Relaxed point defects in Pt3Sn5Pb4O24 (P2)

Each is one defect in a periodic cell, named by the atoms that it adds and removes. Nearby atoms may have rearranged, and its site needn't be the most stable one. Unless it was free, the lattice is the bulk crystal's, which may come from another functional.

One interstitial Pt atom (O48Pb8Pt7Sn10, charge +4), loosely relaxed in r2SCAN+rVV10:
73
Lattice="0.006 0 9.523 9.5248 0 -0.0008 0 9.7748 0" pbc="T T T"
Sn 4.804 3.279 0.002
O 4.041 1.424 1.042
O 8.943 1.62 1.015
O 3.961 4.815 1.091
O 8.651 4.828 1.075
O 8.849 8.229 1.053
O 3.988 8.437 1.119
O 1.573 9.708 1.197
O 1.598 3.444 1.258
O 1.678 6.459 1.337
O 6.42 9.726 1.278
O 6.356 3.298 1.387
O 6.405 6.531 1.4
Pb 2.107 1.696 2.281
Pt 4.761 0.041 2.368
Pt 2.411 4.896 2.363
Pt 7.11 4.894 2.377
Sn 2.187 8.119 2.356
Sn 7.331 8.118 2.382
Pb 7.416 1.694 2.455
O 3.127 6.534 3.33
O 3.155 3.3 3.361
O 7.848 6.459 3.399
O 7.917 3.442 3.486
O 3.1 9.728 3.458
O 7.948 9.707 3.541
O 5.561 4.818 3.65
O 5.531 8.432 3.617
O 5.483 1.422 3.697
O 0.583 1.62 3.724
O 0.869 4.834 3.664
O 0.674 8.228 3.691
Sn 4.717 3.28 4.732
Pt 9.527 0.002 4.766
Sn 0.033 3.321 4.786
Pb 4.738 6.468 4.754
Pb 9.521 6.473 4.78
Sn 4.71 9.769 5.133
O 8.898 1.612 5.779
O 3.963 1.703 5.782
O 3.926 4.813 5.85
O 8.67 4.82 5.837
O 3.893 8.116 5.835
O 8.833 8.242 5.831
O 6.352 3.301 6.028
O 1.592 9.718 5.961
O 1.616 3.405 6.098
O 6.453 6.52 6.061
O 1.64 6.423 6.17
O 6.342 9.692 6.24
Pb 2.253 1.663 7.122
Pb 7.277 1.662 7.138
Pt 7.106 4.877 7.081
Sn 2.252 8.111 7.113
Pt 2.421 4.88 7.185
Sn 7.276 8.109 7.152
O 3.182 9.693 8.027
O 7.893 6.421 8.089
O 3.165 3.302 8.242
O 7.903 3.404 8.173
O 3.083 6.522 8.2
O 7.933 9.717 8.304
O 0.855 4.825 8.425
O 5.601 4.815 8.415
O 5.636 8.112 8.429
O 0.689 8.24 8.43
O 0.629 1.61 8.478
O 5.562 1.702 8.475
Sn 4.819 9.768 9.126
Pt 9.526 0.001 9.495
Sn 9.498 3.319 9.474
Pb 4.789 6.467 9.514
Pb 9.528 6.473 9.487

One interstitial Pt atom (O48Pb8Pt7Sn10, charge +2), loosely relaxed in r2SCAN+rVV10:
73
Lattice="0.006 0 9.523 9.5248 0 -0.0008 0 9.7748 0" pbc="T T T"
Sn 9.209 3.176 0.044
Pt 9.48 9.749 0.013
Pb 4.698 6.568 0.067
O 3.754 1.919 0.782
O 3.852 8.295 1.002
O 8.737 1.513 1.052
O 4.052 4.836 1.134
O 8.698 4.847 1.062
O 8.82 8.204 1.111
O 1.539 0.001 1.293
O 6.542 3.327 1.351
O 1.669 6.445 1.387
O 6.435 6.502 1.371
O 6.221 9.764 1.4
O 1.388 3.339 1.624
Sn 2.287 8.16 2.343
Sn 7.16 8.168 2.339
Pt 2.407 4.905 2.448
Pt 7.179 4.912 2.393
Pb 7.181 1.602 2.526
Pb 2.421 1.582 2.578
O 3.182 6.539 3.301
O 7.988 3.391 3.416
O 7.865 6.506 3.366
O 3.243 9.643 3.411
O 3.182 3.375 3.484
O 7.97 9.68 3.511
O 5.651 4.812 3.686
O 0.897 4.889 3.74
O 5.637 8.267 3.718
O 0.68 1.591 3.76
O 5.482 1.65 3.78
O 0.782 8.224 3.755
Sn 0.034 3.299 4.733
Pb 4.855 6.552 4.667
Sn 4.766 3.288 4.811
Pb 9.455 6.528 4.799
Sn 4.749 9.772 4.817
Pt 9.517 9.766 4.762
O 3.892 1.634 5.703
O 8.794 1.622 5.699
O 3.909 4.939 5.712
O 8.69 4.791 5.827
O 3.919 8.171 5.786
O 8.746 8.276 5.832
O 1.546 9.692 6.004
O 6.314 3.34 6.144
O 1.607 3.377 6.068
O 6.505 6.512 6.075
O 6.286 9.708 6.166
O 1.475 6.488 6.295
Pt 2.461 4.926 7.031
Pb 2.224 1.607 7.108
Pb 7.24 1.586 7.127
Pt 7.151 4.916 7.09
Sn 2.366 8.148 7.12
Sn 7.16 8.134 7.169
O 3.545 3.422 7.833
O 8.03 6.456 8.025
O 3.144 6.493 8.092
O 3.211 9.746 8.122
O 7.78 3.396 8.198
O 7.904 9.654 8.327
O 0.359 1.541 8.358
O 5.673 4.997 8.422
O 5.594 8.195 8.501
O 0.799 8.251 8.505
O 5.631 1.637 8.599
O 1.081 4.597 8.586
Pt 2.399 3.229 9.444
Sn 4.752 0.031 9.476
Sn 5.142 3.385 9.471
Pb 0.059 6.489 9.501

One interstitial Sn atom (O48Pb8Pt6Sn11, charge +4), loosely relaxed in r2SCAN+rVV10:
73
Lattice="0.006 0 9.523 9.5248 0 -0.0008 0 9.7748 0" pbc="T T T"
Pb 4.747 6.53 0.012
Sn 4.798 9.768 0.004
O 8.944 1.588 1.009
O 4.04 1.836 0.98
O 8.746 8.238 1.031
O 3.969 4.656 1.087
O 8.694 4.857 1.057
O 3.964 8.216 1.075
O 1.577 9.612 1.148
O 6.428 3.308 1.26
O 6.312 0.018 1.424
O 1.509 3.384 1.353
O 1.637 6.471 1.403
O 6.421 6.455 1.351
Pb 2.055 1.543 2.242
Pt 7.207 4.892 2.344
Sn 7.141 8.13 2.34
Sn 4.761 3.185 2.362
Pt 2.314 4.894 2.393
Sn 2.379 8.132 2.399
Pb 7.469 1.545 2.485
O 3.206 0.02 3.315
O 7.885 6.47 3.335
O 8.001 3.383 3.393
O 3.117 6.456 3.374
O 3.095 3.309 3.474
O 5.548 4.655 3.648
O 7.944 9.616 3.585
O 0.58 1.586 3.719
O 0.828 4.864 3.68
O 0.771 8.234 3.705
O 5.558 8.212 3.663
O 5.482 1.837 3.753
Pb 4.771 6.53 4.736
Sn 4.728 9.769 4.73
Sn 0.035 3.3 4.774
Pb 9.513 6.529 4.787
Pt 0.014 9.739 4.777
Sn 4.689 3.265 5.201
O 3.954 1.548 5.821
O 8.904 1.601 5.776
O 8.707 4.814 5.831
O 3.931 8.204 5.795
O 8.793 8.248 5.843
O 3.91 4.93 5.918
O 1.641 3.384 6.04
O 6.483 6.467 6.029
O 1.599 9.672 5.975
O 6.33 9.738 6.041
O 6.396 3.316 6.192
O 1.618 6.504 6.209
Pb 2.218 1.574 7.106
Pb 7.31 1.575 7.145
Pt 7.189 4.912 7.109
Sn 7.131 8.151 7.091
Pt 2.336 4.914 7.153
Sn 2.398 8.151 7.171
O 7.929 6.504 8.035
O 3.097 3.316 8.097
O 7.886 3.383 8.218
O 3.051 6.468 8.228
O 3.197 9.74 8.218
O 7.927 9.675 8.283
O 5.577 1.545 8.438
O 0.815 4.823 8.427
O 5.623 4.936 8.353
O 0.734 8.244 8.418
O 0.622 1.597 8.474
O 5.598 8.198 8.466
Sn 4.833 3.263 9.038
Sn 9.499 3.299 9.477
Pb 0.009 6.53 9.482
Pt 9.513 9.739 9.478

One interstitial Sn atom (O48Pb8Pt6Sn11, charge +2, atomic moments summing to 1.8 μB), loosely relaxed in r2SCAN+rVV10:
73
Lattice="0.006 0 9.523 9.5248 0 -0.0008 0 9.7748 0" pbc="T T T"
Pb 9.488 6.499 -0.001
Sn 4.748 0.009 0.075
Sn 4.728 3.295 0.069
O 8.843 1.618 0.989
O 8.709 4.772 1.046
O 4.001 1.654 1.057
O 3.946 8.042 1.136
O 8.831 8.285 1.054
O 1.57 0.013 1.199
O 3.94 4.997 1.153
O 1.578 3.357 1.349
O 6.504 6.511 1.339
O 6.35 3.379 1.36
O 6.315 9.672 1.411
O 1.484 6.476 1.482
Sn 4.766 6.535 2.348
Sn 2.159 8.224 2.309
Pb 2.345 1.647 2.426
Pb 7.19 1.648 2.353
Pt 2.297 4.877 2.394
Pt 7.233 4.881 2.358
Sn 7.368 8.219 2.433
O 8.043 6.481 3.276
O 3.179 3.387 3.413
O 7.947 3.367 3.421
O 3.038 6.515 3.382
O 3.215 9.661 3.358
O 7.962 0.002 3.56
O 5.583 5.005 3.594
O 5.575 8.035 3.599
O 5.527 1.651 3.714
O 0.82 4.769 3.704
O 0.711 8.283 3.706
O 0.678 1.615 3.769
Sn 4.799 3.292 4.704
Pb 0.058 6.497 4.745
Sn 4.784 9.773 4.694
Pt 0.007 0.039 4.796
Sn 9.509 3.253 4.822
Pb 4.531 6.516 5.332
O 4.059 1.651 5.733
O 8.799 1.597 5.792
O 8.749 4.865 5.841
O 8.875 8.231 5.843
O 3.88 8.442 5.946
O 1.562 0.006 6.033
O 6.467 3.381 5.951
O 3.923 4.6 6.027
O 6.397 9.665 5.971
O 1.749 6.454 6.057
O 1.567 3.303 6.168
O 6.477 6.516 6.249
Pb 7.063 1.622 7.103
Pt 7.224 4.847 7.108
Sn 7.317 8.209 7.13
Pb 2.471 1.623 7.185
Pt 2.313 4.849 7.181
Sn 2.223 8.209 7.152
O 8.007 3.298 8.079
O 2.951 6.511 8.129
O 7.985 0.012 8.241
O 7.834 6.46 8.192
O 5.666 4.596 8.321
O 3.147 9.665 8.311
O 3.053 3.384 8.35
O 0.766 4.854 8.413
O 0.659 8.247 8.431
O 5.7 8.468 8.379
O 0.738 1.602 8.488
O 5.471 1.66 8.551
Pb 4.976 6.531 8.861
Pt 0.005 0.046 9.486
Sn 0.027 3.253 9.467

One interstitial Sn atom (O48Pb8Pt6Sn11, charge +3, atomic moments summing to 0.9 μB), loosely relaxed in r2SCAN+rVV10:
73
Lattice="0.006 0 9.523 9.5248 0 -0.0008 0 9.7748 0" pbc="T T T"
Pb 9.496 6.504 0.01
Sn 4.75 0.009 0.071
Sn 4.735 3.285 0.061
O 8.806 1.623 0.96
O 3.98 1.652 1.036
O 8.674 4.783 1.031
O 8.799 8.282 1.031
O 3.927 4.984 1.141
O 3.93 8.022 1.121
O 1.557 0.007 1.217
O 6.505 6.519 1.341
O 1.555 3.37 1.378
O 6.328 3.389 1.382
O 1.484 6.474 1.529
O 6.271 9.653 1.461
Sn 4.756 6.513 2.301
Sn 2.168 8.225 2.324
Pb 2.344 1.645 2.418
Pb 7.185 1.649 2.351
Pt 2.303 4.867 2.423
Pt 7.232 4.886 2.372
Sn 7.368 8.215 2.445
O 8.049 6.484 3.274
O 3.239 9.664 3.346
O 3.187 3.372 3.418
O 7.955 3.368 3.415
O 3.093 6.5 3.439
O 7.969 0 3.553
O 5.563 5.037 3.642
O 5.536 1.65 3.72
O 0.837 4.773 3.731
O 5.545 7.957 3.657
O 0.741 8.278 3.736
O 0.713 1.614 3.796
Sn 4.779 0.011 4.695
Sn 4.794 3.281 4.703
Pt 0.008 0.036 4.797
Sn 9.51 3.253 4.82
Pb 0.053 6.497 4.754
Pb 4.575 6.532 5.265
O 4.035 1.653 5.725
O 8.775 1.597 5.771
O 8.716 4.862 5.814
O 8.837 8.231 5.816
O 3.885 4.707 5.92
O 3.868 8.357 5.87
O 1.559 0.002 6.044
O 6.424 3.376 5.971
O 6.358 9.659 5.994
O 1.722 6.466 6.084
O 1.547 3.323 6.192
O 6.413 6.516 6.25
Pb 7.075 1.625 7.106
Pt 7.21 4.846 7.093
Sn 7.315 8.215 7.132
Pb 2.454 1.635 7.183
Pt 2.325 4.871 7.174
Sn 2.225 8.21 7.152
O 8.029 3.32 8.051
O 3.013 6.525 8.086
O 7.868 6.459 8.14
O 8.005 0.013 8.225
O 3.101 3.394 8.306
O 5.667 4.605 8.32
O 3.192 9.662 8.258
O 5.715 8.448 8.399
O 0.766 1.607 8.524
O 0.823 4.857 8.458
O 0.697 8.245 8.469
O 5.516 1.654 8.58
Pb 4.989 6.528 8.865
Pt 0.006 0.045 9.492
Sn 0.026 3.261 9.471

One interstitial Sn atom (O48Pb8Pt6Sn11, charge +1, atomic moments summing to 0.9 μB), loosely relaxed in r2SCAN+rVV10:
73
Lattice="0.006 0 9.523 9.5248 0 -0.0008 0 9.7748 0" pbc="T T T"
Sn 4.753 0.006 0.068
Sn 4.733 3.302 0.061
O 8.844 1.62 0.994
O 8.717 4.773 1.047
O 4.005 1.658 1.054
O 8.831 8.287 1.053
O 1.565 0.012 1.206
O 3.934 4.981 1.17
O 3.939 8.055 1.153
O 6.512 6.508 1.345
O 1.571 3.354 1.354
O 6.357 3.379 1.357
O 6.322 9.679 1.401
O 1.48 6.475 1.484
Sn 4.767 6.533 2.345
Sn 2.162 8.223 2.313
Pb 2.351 1.646 2.427
Pb 7.187 1.648 2.358
Pt 2.293 4.874 2.399
Pt 7.239 4.881 2.357
Sn 7.366 8.219 2.427
O 8.047 6.482 3.276
O 3.173 3.388 3.421
O 7.952 3.366 3.423
O 3.032 6.512 3.375
O 3.214 9.664 3.365
O 7.969 -0.001 3.554
O 5.59 4.994 3.582
O 5.581 8.049 3.579
O 5.521 1.656 3.714
O 0.812 4.766 3.703
O 0.712 8.288 3.706
O 0.674 1.617 3.765
Sn 4.797 3.299 4.712
Pb 0.054 6.499 4.748
Sn 4.783 9.769 4.697
Pt 0.007 0.042 4.796
Sn 9.509 3.251 4.825
Pb 4.544 6.513 5.344
O 4.069 1.65 5.738
O 8.795 1.597 5.792
O 8.762 4.862 5.847
O 8.878 8.238 5.847
O 6.483 3.384 5.941
O 1.555 0.012 6.038
O 3.925 4.579 6.046
O 1.744 6.452 6.047
O 3.867 8.461 5.954
O 6.408 9.664 5.954
O 1.569 3.291 6.162
O 6.513 6.515 6.239
Pb 7.052 1.62 7.101
Pt 7.233 4.842 7.112
Sn 2.22 8.207 7.149
Sn 7.316 8.21 7.135
Pb 2.483 1.62 7.191
Pt 2.3 4.843 7.179
O 8.007 3.286 8.084
O 2.897 6.509 8.14
O 7.998 0.02 8.234
O 7.845 6.458 8.196
O 5.67 4.574 8.309
O 3.138 9.662 8.324
O 3.037 3.388 8.362
O 0.75 4.845 8.404
O 0.652 8.259 8.426
O 5.71 8.498 8.362
O 0.741 1.604 8.491
O 5.458 1.661 8.542
Pb 4.954 6.533 8.849
Pt 0.006 0.051 9.488
Sn 0.024 3.251 9.469
Pb 9.505 6.501 9.514

O in place of one Pb atom (O49Pb7Pt6Sn10, charge -2), loosely relaxed in r2SCAN+rVV10:
72
Lattice="0.006 0 9.523 9.5248 0 -0.0008 0 9.7748 0" pbc="T T T"
Sn 0.002 3.27 0
Sn 4.714 9.708 0.012
Sn 4.561 3.339 0.139
O 8.514 1.608 0.703
O 8.482 8.219 0.748
O 8.486 4.833 0.842
O 3.787 1.598 0.891
O 3.725 8.249 0.896
O 3.676 4.881 0.98
O 6.2 3.328 1.441
O 6.16 6.34 1.471
O 6.15 9.721 1.513
O 1.348 3.338 1.562
O 1.216 9.7 1.576
O 1.331 6.449 1.712
Pt 7.135 4.859 2.321
Sn 2.408 8.119 2.326
Sn 7.132 8.13 2.299
Pb 2.312 1.588 2.4
Pb 7.166 1.614 2.383
Pt 2.346 4.856 2.428
O 8.043 6.482 3.113
O 8.134 3.347 3.207
O 3.322 3.316 3.272
O 3.196 6.462 3.309
O 3.302 9.7 3.34
O 8.155 9.686 3.27
O 5.767 4.812 3.818
O 5.72 8.169 3.785
O 5.65 1.661 3.88
O 0.972 4.782 3.922
O 0.971 8.242 3.9
O 0.914 1.595 4.018
Pb 0.019 6.509 4.726
Sn 4.776 9.769 4.738
Sn 9.477 3.246 4.803
Sn 4.755 3.285 4.774
Pb 4.765 6.494 4.769
Pt 9.503 9.748 4.77
O 3.878 1.641 5.622
O 8.523 1.588 5.55
O 8.427 4.828 5.59
O 8.515 8.209 5.568
O 3.732 4.828 5.665
O 3.831 8.208 5.672
O 6.241 9.74 6.146
O 1.352 9.656 6.243
O 1.342 3.322 6.317
O 6.155 3.392 6.321
O 6.28 6.502 6.306
O 1.408 6.486 6.369
Pb 2.333 1.608 7.105
Pt 7.205 4.925 7.143
Pb 7.089 1.636 7.224
Pt 2.375 4.904 7.151
Sn 2.455 8.087 7.208
Sn 7.173 8.177 7.167
O 8.228 6.503 7.835
O 8.194 3.365 7.948
O 8.308 9.765 7.933
O 3.363 3.36 7.984
O 3.29 6.424 7.998
O 3.357 9.741 7.99
O 1.031 4.804 8.627
O 5.832 8.418 8.558
O 5.592 1.735 8.738
O 5.88 4.972 8.705
O 1.04 8.269 8.74
O 1.006 1.603 8.824
O 5.784 6.215 9.296
Pt 9.523 0.006 9.519
Pb 0.085 6.512 9.502

O in place of one Pb atom (O49Pb7Pt6Sn10, charge -4), loosely relaxed in r2SCAN+rVV10:
72
Lattice="0.006 0 9.523 9.5248 0 -0.0008 0 9.7748 0" pbc="T T T"
Sn 4.777 3.281 0.003
Pb 4.731 6.513 0.029
Sn 4.765 9.772 0.01
O 8.791 1.692 0.945
O 3.984 1.648 0.96
O 3.854 8.219 0.995
O 3.907 4.817 1.07
O 1.585 0.024 1.217
O 8.702 4.757 1.226
O 8.927 8.403 1.235
O 1.598 3.347 1.384
O 6.303 3.333 1.39
O 1.571 6.369 1.374
O 6.4 6.477 1.406
O 6.284 9.688 1.373
Sn 2.161 8.091 2.214
Sn 7.288 8.134 2.32
Pb 2.395 1.625 2.406
Pb 7.226 1.612 2.361
Pt 2.389 4.9 2.386
Pt 7.152 4.859 2.386
O 3.097 6.539 3.332
O 3.2 9.631 3.32
O 3.2 3.315 3.438
O 7.92 6.456 3.354
O 7.934 3.349 3.454
O 7.937 9.738 3.555
O 5.54 1.614 3.733
O 0.902 4.821 3.733
O 5.602 4.839 3.697
O 5.681 8.208 3.71
O 0.714 1.613 3.764
O 0.791 8.258 3.761
Sn 4.783 3.263 4.735
Pb 4.74 6.525 4.74
Sn 4.734 9.745 4.709
Pt 9.525 0.013 4.77
Sn 0.011 3.287 4.76
Pb 0.016 6.502 4.764
O 3.945 1.617 5.68
O 8.809 1.62 5.743
O 3.962 4.819 5.79
O 8.639 4.818 5.796
O 3.868 8.221 5.791
O 8.741 8.251 5.801
O 1.559 9.718 6.018
O 1.586 3.348 6.09
O 6.343 3.273 6.061
O 6.259 9.737 6.13
O 1.633 6.45 6.173
O 6.428 6.54 6.166
Pb 2.345 1.615 7.146
Pt 2.418 4.852 7.129
Pt 7.124 4.882 7.128
Sn 7.167 8.21 7.125
Pb 7.195 1.649 7.166
Sn 2.286 8.131 7.205
O 3.223 6.47 8.044
O 3.261 3.326 8.13
O 3.3 9.714 8.119
O 7.934 3.385 8.18
O 7.991 9.729 8.245
O 7.711 6.473 8.256
O 0.922 4.806 8.364
O 0.716 1.685 8.503
O 5.622 4.832 8.475
O 5.651 8.213 8.518
O 0.804 8.298 8.507
O 5.582 1.642 8.575
O 8.748 6.409 9.08
Pt 0.029 0.047 9.515
Sn 0.04 3.464 9.516

O in place of one Pb atom (O49Pb7Pt6Sn10, charge -1, atomic moments summing to 0.9 μB), loosely relaxed in r2SCAN+rVV10:
72
Lattice="0.006 0 9.523 9.5248 0 -0.0008 0 9.7748 0" pbc="T T T"
Sn 4.716 9.704 0.015
Sn 4.593 3.321 0.118
O 8.51 1.606 0.701
O 8.474 8.228 0.747
O 8.476 4.826 0.837
O 3.788 1.612 0.888
O 3.714 8.242 0.888
O 3.661 4.892 0.999
O 6.178 3.338 1.452
O 6.147 6.334 1.477
O 6.142 9.722 1.519
O 1.353 3.344 1.559
O 1.212 9.705 1.577
O 1.341 6.442 1.692
Pt 7.133 4.862 2.322
Sn 2.402 8.128 2.326
Sn 7.126 8.134 2.303
Pb 2.315 1.585 2.401
Pb 7.161 1.611 2.387
Pt 2.346 4.862 2.418
O 8.054 6.479 3.099
O 8.14 3.349 3.197
O 3.312 3.329 3.278
O 3.19 6.458 3.307
O 3.305 9.699 3.342
O 8.159 9.686 3.268
O 5.759 4.811 3.812
O 5.714 8.169 3.789
O 5.645 1.659 3.884
O 0.989 4.79 3.898
O 0.974 8.24 3.902
O 0.928 1.599 4.027
Pb 0.012 6.518 4.73
Sn 4.769 9.767 4.749
Sn 9.48 3.246 4.793
Sn 4.76 3.281 4.78
Pb 4.773 6.494 4.762
Pt 9.504 9.75 4.767
O 8.532 1.592 5.548
O 3.871 1.644 5.628
O 8.439 4.83 5.583
O 8.512 8.215 5.565
O 3.728 4.83 5.671
O 3.826 8.191 5.688
O 1.348 9.66 6.244
O 6.235 9.738 6.152
O 1.364 3.351 6.308
O 6.158 3.39 6.322
O 6.27 6.495 6.311
O 1.424 6.488 6.374
Pb 2.329 1.607 7.106
Pt 7.209 4.921 7.136
Pb 7.099 1.633 7.218
Pt 2.38 4.907 7.158
Sn 2.441 8.101 7.212
Sn 7.167 8.177 7.168
O 8.229 6.501 7.823
O 8.211 3.368 7.932
O 8.311 9.761 7.93
O 3.358 3.368 8.006
O 3.305 6.387 8.009
O 3.356 9.74 7.994
O 1.05 4.812 8.64
O 5.829 8.404 8.566
O 5.603 1.724 8.734
O 5.88 4.97 8.7
O 1.039 8.256 8.746
O 1.01 1.605 8.824
O 5.786 6.212 9.297
Pt 9.522 0.008 9.517
Sn 9.527 3.266 9.52
Pb 0.047 6.514 9.507

O in place of one Pb atom (O49Pb7Pt6Sn10, charge -3, atomic moments summing to 0.9 μB), loosely relaxed in r2SCAN+rVV10:
72
Lattice="0.006 0 9.523 9.5248 0 -0.0008 0 9.7748 0" pbc="T T T"
Sn 4.771 3.282 0.01
Sn 0.037 3.45 0.004
Pb 4.73 6.51 0.029
Sn 4.766 9.772 0.011
O 3.959 1.646 0.942
O 8.766 1.675 0.92
O 3.845 8.215 0.976
O 3.886 4.821 1.058
O 1.552 0.016 1.239
O 8.655 4.787 1.165
O 8.892 8.358 1.191
O 6.282 3.335 1.415
O 1.582 3.351 1.403
O 1.536 6.373 1.405
O 6.387 6.478 1.41
O 6.262 9.692 1.399
Sn 2.169 8.088 2.218
Sn 7.28 8.133 2.323
Pb 2.382 1.623 2.402
Pb 7.22 1.615 2.366
Pt 2.385 4.904 2.389
Pt 7.148 4.864 2.389
O 3.108 6.537 3.33
O 3.209 9.63 3.304
O 3.216 3.319 3.418
O 7.948 3.352 3.44
O 7.928 6.459 3.35
O 7.947 9.733 3.547
O 0.913 4.812 3.75
O 5.62 4.85 3.727
O 5.691 8.205 3.74
O 0.729 1.599 3.798
O 5.555 1.623 3.759
O 0.801 8.258 3.782
Sn 4.773 3.274 4.74
Pb 0.025 6.5 4.744
Pb 4.742 6.529 4.734
Sn 4.722 9.756 4.703
Pt 9.517 0.012 4.78
Sn 0.005 3.281 4.769
O 3.929 1.626 5.674
O 8.779 1.617 5.741
O 3.945 4.841 5.78
O 8.629 4.828 5.783
O 3.87 8.216 5.782
O 8.715 8.232 5.792
O 1.549 9.717 6.032
O 1.574 3.35 6.103
O 6.318 3.3 6.106
O 6.238 9.76 6.135
O 1.6 6.457 6.194
O 6.4 6.536 6.196
Pb 2.342 1.618 7.146
Pt 2.415 4.859 7.129
Pt 7.127 4.877 7.128
Sn 7.133 8.228 7.102
Pb 7.195 1.647 7.181
Sn 2.295 8.135 7.205
O 3.238 6.473 8.033
O 3.288 3.328 8.101
O 7.967 3.382 8.143
O 3.323 9.72 8.097
O 7.839 6.473 8.16
O 8.004 9.713 8.217
O 0.942 4.803 8.397
O 0.735 1.668 8.528
O 5.655 4.833 8.502
O 5.679 8.204 8.536
O 0.835 8.282 8.531
O 5.607 1.643 8.601
O 8.823 6.412 9.011
Pt 0.022 0.027 9.515

O in place of one Pt atom (O49Pb8Pt5Sn10, charge -2), loosely relaxed in r2SCAN+rVV10:
72
Lattice="0.006 0 9.523 9.5248 0 -0.0008 0 9.7748 0" pbc="T T T"
Pt 0.014 0.048 0.007
Sn 4.774 9.739 0.009
Pb 0.034 6.556 0.051
O 8.783 1.667 0.949
O 8.581 8.305 0.92
O 4.002 1.605 0.963
O 1.804 3.306 1.04
O 8.63 4.797 1.008
O 3.913 8.163 1.002
O 3.807 4.663 1.09
O 1.546 0.069 1.347
O 2.339 4.604 1.314
O 6.275 3.342 1.375
O 6.331 6.476 1.432
O 6.258 9.706 1.429
O 1.366 6.732 1.56
Pb 7.167 1.63 2.389
Pt 7.132 4.876 2.37
Sn 7.186 8.144 2.409
Sn 2.38 8.19 2.383
Pb 2.433 1.706 2.505
O 7.968 6.464 3.269
O 7.94 3.354 3.376
O 3.292 9.72 3.409
O 7.993 9.729 3.474
O 3.201 3.233 3.587
O 2.973 6.731 3.609
O 0.862 4.696 3.724
O 5.641 4.837 3.727
O 0.72 8.344 3.665
O 0.678 1.635 3.788
O 5.673 8.196 3.776
O 5.64 1.609 3.879
Pb 0.25 6.455 4.538
Pb 4.67 6.505 4.727
Pt 9.508 0.008 4.764
Sn 4.766 3.261 4.777
Sn 9.487 3.315 4.802
Sn 4.795 9.745 4.796
O 8.791 8.158 5.717
O 8.81 1.623 5.774
O 8.614 4.887 5.793
O 4.089 1.592 5.856
O 3.934 4.817 5.878
O 3.972 8.234 5.911
O 1.546 9.714 6.031
O 6.344 3.357 6.109
O 6.369 9.666 6.12
O 1.519 3.36 6.212
O 6.337 6.498 6.191
O 1.564 6.477 6.283
Pb 2.377 1.618 7.115
Pb 7.163 1.611 7.102
Pt 7.152 4.901 7.116
Sn 7.267 8.115 7.109
Sn 2.353 8.158 7.149
Pt 2.392 4.881 7.17
O 3.25 3.327 8.13
O 7.974 3.35 8.096
O 7.951 6.461 8.111
O 3.115 6.486 8.174
O 3.23 9.704 8.185
O 8.061 9.73 8.18
O 5.639 4.799 8.496
O 0.851 4.862 8.453
O 5.705 8.212 8.51
O 0.791 8.294 8.481
O 0.79 1.623 8.559
O 5.623 1.586 8.563
Sn 9.503 3.308 9.438
Sn 4.793 3.202 9.478
Pb 4.805 6.499 9.471

O in place of one Pt atom (O49Pb8Pt5Sn10, charge -4), loosely relaxed in r2SCAN+rVV10:
72
Lattice="0.006 0 9.523 9.5248 0 -0.0008 0 9.7748 0" pbc="T T T"
Sn 4.759 0.002 0
Sn 4.733 3.332 0.001
Pb 0.077 6.513 0.037
O 8.657 1.581 0.859
O 8.623 8.256 0.936
O 4.009 1.66 0.978
O 8.587 4.814 0.969
O 3.98 4.884 0.984
O 3.909 8.23 1.015
O 1.567 3.247 1.118
O 1.492 9.771 1.227
O 6.319 3.355 1.355
O 6.397 6.51 1.435
O 6.26 9.684 1.398
O 1.502 6.63 1.484
Pb 2.246 1.735 2.283
Sn 2.33 8.217 2.318
Pb 7.119 1.634 2.35
Pt 7.151 4.889 2.364
Sn 7.2 8.139 2.408
O 3.111 4.446 3.105
O 3.21 0.047 3.338
O 7.975 6.464 3.298
O 7.951 3.334 3.354
O 7.944 9.751 3.475
O 0.617 8.364 3.558
O 3.214 3.17 3.662
O 0.865 4.675 3.713
O 5.625 8.196 3.738
O 0.683 1.634 3.795
O 5.717 4.821 3.789
O 2.821 6.969 3.789
O 5.595 1.626 3.852
Pb 0.281 6.461 4.514
Pt 9.479 0.007 4.741
Pb 4.614 6.475 4.653
Sn 4.724 9.754 4.742
Sn 9.459 3.31 4.796
Sn 4.863 3.264 4.867
O 8.747 8.165 5.69
O 4.04 1.611 5.818
O 8.789 1.607 5.77
O 8.653 4.903 5.768
O 3.943 4.809 5.88
O 3.997 8.241 5.907
O 1.546 9.693 5.984
O 6.432 3.328 6.113
O 6.319 6.466 6.142
O 6.317 9.698 6.096
O 1.516 3.349 6.177
O 1.517 6.473 6.284
Sn 7.187 8.092 7.049
Pb 2.336 1.616 7.122
Pt 7.186 4.902 7.1
Sn 2.357 8.15 7.114
Pb 7.182 1.596 7.173
Pt 2.374 4.88 7.157
O 3.227 3.327 8.109
O 8.023 3.367 8.094
O 3.112 6.504 8.104
O 7.956 6.482 8.078
O 3.212 9.711 8.171
O 7.978 9.658 8.175
O 0.639 1.563 8.421
O 0.854 4.825 8.443
O 5.684 4.807 8.405
O 0.777 8.263 8.432
O 5.655 8.215 8.491
O 5.588 1.653 8.581
Sn 9.518 3.259 9.492
Pb 4.789 6.482 9.489
Pt 9.485 9.766 9.464
